Relaxed structures: R-3m Pt3Te4(0001) on Fm-3m LiH(100)

3 cells of Pt3Te4(0001) on 5 of LiH(100), with [1-210] along [001]; the film is strained by −0.1% and −3.9% in the plane and +3.4% along its normal. The learned potential PET-MAD placed the film on the substrate, for up to three pairs of terminations. DFT then relaxed up to 6 Å on each side of the interface, with the rest of the substrate held and the rest of the film rigid, and the same atoms of each slab alone.

The interface (45 H, 45 Li, 9 Pt and 12 Te atoms), relaxed in r2SCAN+rVV10:
111
Lattice="2.822 2.822 0 -8.4661 5.6441 0 0 0 43.2" pbc="T T F"
H -1.411 1.412 7.33
H 1.411 1.412 7.33
H -4.233 4.234 7.33
H -1.411 4.234 7.33
H -4.233 7.056 7.33
Li -2.823 2.821 7.393
Li -0.001 2.821 7.393
Li 2.821 2.821 7.393
Li -5.645 5.643 7.393
Li -2.823 5.643 7.393
H 0.001 0.001 9.317
Li -1.413 1.412 9.313
Li 1.409 1.412 9.313
H -2.821 2.823 9.317
H 0.001 2.823 9.317
Li -4.235 4.234 9.313
Li -1.413 4.234 9.313
H -5.643 5.645 9.317
H -2.821 5.645 9.317
Li -4.235 7.056 9.313
Li 0 0 11.295
H -1.411 1.411 11.295
H 1.411 1.411 11.295
Li -2.822 2.822 11.295
Li 0 2.822 11.295
H -4.233 4.233 11.295
H -1.411 4.233 11.295
Li -5.644 5.644 11.295
Li -2.822 5.644 11.295
H -4.233 7.055 11.295
H 0 0 13.291
Li -1.411 1.411 13.291
Li 1.411 1.411 13.291
H -2.822 2.822 13.291
H 0 2.822 13.291
Li -4.233 4.233 13.291
Li -1.411 4.233 13.291
H -5.644 5.644 13.291
H -2.822 5.644 13.291
Li -4.233 7.055 13.291
Li 0 0 15.286
H -1.411 1.411 15.286
H 1.411 1.411 15.286
Li -2.822 2.822 15.286
Li 0 2.822 15.286
H -4.233 4.233 15.286
H -1.411 4.233 15.286
Li -5.644 5.644 15.286
Li -2.822 5.644 15.286
H -4.233 7.055 15.286
H 0 0 17.282
Li -1.411 1.411 17.282
Li 1.411 1.411 17.282
H -2.822 2.822 17.282
H 0 2.822 17.282
Li -4.233 4.233 17.282
Li -1.411 4.233 17.282
H -5.644 5.644 17.282
H -2.822 5.644 17.282
Li -4.233 7.055 17.282
H -1.409 1.41 19.247
Li -2.826 2.827 19.259
Li 0.003 2.82 19.256
H -4.235 4.237 19.262
H -1.413 4.237 19.251
Li -8.459 5.639 19.265
Li -5.641 5.644 19.272
Li -2.825 5.649 19.268
H -7.05 7.052 19.257
H -4.23 7.055 19.264
Li -1.41 1.411 21.214
H -2.827 2.83 21.218
H 0.003 2.818 21.206
Li -1.411 4.236 21.225
H -8.46 5.642 21.236
Li -7.049 7.053 21.249
Li -4.232 4.237 21.262
H -5.638 5.644 21.258
H -2.821 5.647 21.255
Li -4.229 7.057 21.272
H -1.43 1.424 23.141
Li -0.002 2.821 23.142
Li -0.014 0.02 23.21
H 1.389 1.438 23.227
Li -2.809 2.809 23.171
H -1.381 4.203 23.16
Li -2.804 5.633 23.242
Li -5.647 5.658 23.247
H -4.232 7.068 23.249
H -4.208 4.215 23.273
Te -0.865 1.023 26.283
Te -1.854 4.822 26.268
Te -5.601 5.744 26.268
Pt 1.279 1.692 27.546
Pt -2.492 2.631 27.493
Pt -3.446 6.406 27.527
Pt -0.327 3.291 29.01
Pt -4.078 4.219 29.009
Pt -5.02 7.995 29.042
Te -0.989 1.135 30.284
Te -1.922 4.889 30.289
Te -5.669 5.827 30.29
Te 1.221 1.741 32.952
Te -2.542 2.681 32.952
Te -3.483 6.444 32.952
Pt -0.369 3.33 34.381
Pt -4.132 4.271 34.381
Pt -5.072 8.034 34.381
Te -1.018 1.158 35.837
Te -1.959 4.921 35.837
Te -5.722 5.862 35.837

The strained slab of R-3m Pt3Te4(0001) alone (9 Pt and 12 Te atoms), relaxed in r2SCAN+rVV10:
21
Lattice="2.822 2.822 0 -8.4661 5.6441 0 0 0 23.04" pbc="T T F"
Te -0.904 1.059 6.728
Te -1.844 4.822 6.728
Te -5.607 5.762 6.728
Pt 1.257 1.713 7.984
Pt -2.506 2.653 7.984
Pt -3.447 6.416 7.984
Pt -0.331 3.304 9.486
Pt -4.094 4.245 9.486
Pt -5.035 8.008 9.486
Te -0.992 1.146 10.755
Te -1.933 4.909 10.755
Te -5.695 5.849 10.755
Te 1.184 1.787 13.488
Te -2.579 2.728 13.488
Te -3.519 6.491 13.488
Pt -0.405 3.377 14.917
Pt -4.168 4.318 14.917
Pt -5.109 8.081 14.917
Te -1.055 1.205 16.373
Te -1.996 4.968 16.373
Te -5.758 5.909 16.373

The interface (45 H, 45 Li, 9 Pt and 12 Te atoms), relaxed in r2SCAN+rVV10:
111
Lattice="2.822 2.822 0 -8.4661 5.6441 0 0 0 43.2" pbc="T T F"
H -1.411 1.412 7.35
H 1.411 1.412 7.35
H -4.233 4.234 7.35
H -1.411 4.234 7.35
H -4.233 7.056 7.35
Li -2.823 2.821 7.413
Li -0.001 2.821 7.413
Li 2.821 2.821 7.413
Li -5.645 5.643 7.413
Li -2.823 5.643 7.413
H 0.001 0.001 9.336
Li -1.413 1.412 9.333
Li 1.409 1.412 9.333
H -2.821 2.823 9.336
H 0.001 2.823 9.336
Li -4.235 4.234 9.333
Li -1.413 4.234 9.333
H -5.643 5.645 9.336
H -2.821 5.645 9.336
Li -4.235 7.056 9.333
Li 0 0 11.315
H -1.411 1.411 11.315
H 1.411 1.411 11.315
Li -2.822 2.822 11.315
Li 0 2.822 11.315
H -4.233 4.233 11.315
H -1.411 4.233 11.315
Li -5.644 5.644 11.315
Li -2.822 5.644 11.315
H -4.233 7.055 11.315
H 0 0 13.31
Li -1.411 1.411 13.31
Li 1.411 1.411 13.31
H -2.822 2.822 13.31
H 0 2.822 13.31
Li -4.233 4.233 13.31
Li -1.411 4.233 13.31
H -5.644 5.644 13.31
H -2.822 5.644 13.31
Li -4.233 7.055 13.31
Li 0 0 15.306
H -1.411 1.411 15.306
H 1.411 1.411 15.306
Li -2.822 2.822 15.306
Li 0 2.822 15.306
H -4.233 4.233 15.306
H -1.411 4.233 15.306
Li -5.644 5.644 15.306
Li -2.822 5.644 15.306
H -4.233 7.055 15.306
H 0 0 17.301
Li -1.411 1.411 17.301
Li 1.411 1.411 17.301
H -2.822 2.822 17.301
H 0 2.822 17.301
Li -4.233 4.233 17.301
Li -1.411 4.233 17.301
H -5.644 5.644 17.301
H -2.822 5.644 17.301
Li -4.233 7.055 17.301
Li -0.005 0.005 19.275
H -1.415 1.415 19.279
H 1.408 1.415 19.267
Li -2.821 2.821 19.291
Li -0.006 2.828 19.286
H -4.228 4.229 19.276
H -1.41 4.232 19.283
Li -5.641 5.641 19.274
Li -2.816 5.638 19.284
H -4.231 7.054 19.264
H -0.007 0.007 21.228
Li 1.408 1.414 21.238
H -5.64 5.64 21.22
Li -4.231 7.054 21.232
Li -1.416 1.415 21.278
H -2.821 2.821 21.282
H -0.004 2.826 21.268
Li -4.229 4.229 21.27
Li -1.411 4.233 21.296
H -2.817 5.64 21.259
H -4.253 7.076 23.149
Li -5.651 5.651 23.159
Li -2.845 5.668 23.234
H -7.032 7.032 23.18
Li -5.63 8.451 23.169
H -1.388 1.387 23.288
Li -2.827 2.827 23.283
Li 0.019 2.803 23.252
H -1.413 4.236 23.28
H -4.258 4.259 23.266
Te 0.85 1.978 26.327
Te -3.821 6.65 26.343
Te -2.899 2.906 26.353
Pt -0.727 3.555 27.781
Pt -4.484 4.492 27.79
Pt -5.432 8.26 27.75
Te -1.371 1.377 29.187
Te -2.314 5.142 29.209
Te -6.084 6.089 29.177
Te 0.823 1.996 31.834
Te -2.939 2.936 31.834
Te -3.88 6.699 31.834
Pt -0.77 3.592 33.119
Pt -4.533 4.533 33.119
Pt -5.474 8.296 33.119
Pt -1.421 1.418 34.621
Pt -2.361 5.18 34.621
Pt -6.124 6.121 34.621
Te 0.744 2.076 35.892
Te -3.019 3.016 35.892
Te -3.96 6.779 35.892

The strained slab of R-3m Pt3Te4(0001) alone (9 Pt and 12 Te atoms), relaxed in r2SCAN+rVV10:
21
Lattice="2.822 2.822 0 -8.4661 5.6441 0 0 0 23.04" pbc="T T F"
Te 0.859 1.98 6.743
Te -2.904 2.921 6.743
Te -3.845 6.684 6.743
Pt -0.731 3.571 8.177
Pt -4.494 4.511 8.177
Pt -5.435 8.274 8.177
Te -1.381 1.397 9.593
Te -2.322 5.16 9.593
Te -6.085 6.1 9.593
Te 0.798 2.044 12.316
Te -2.965 2.985 12.316
Te -3.906 6.748 12.316
Pt -0.796 3.641 13.601
Pt -4.559 4.582 13.601
Pt -5.5 8.345 13.601
Pt -1.446 1.466 15.103
Pt -2.387 5.229 15.103
Pt -6.15 6.17 15.103
Te 0.718 2.124 16.374
Te -3.045 3.065 16.374
Te -3.985 6.828 16.374
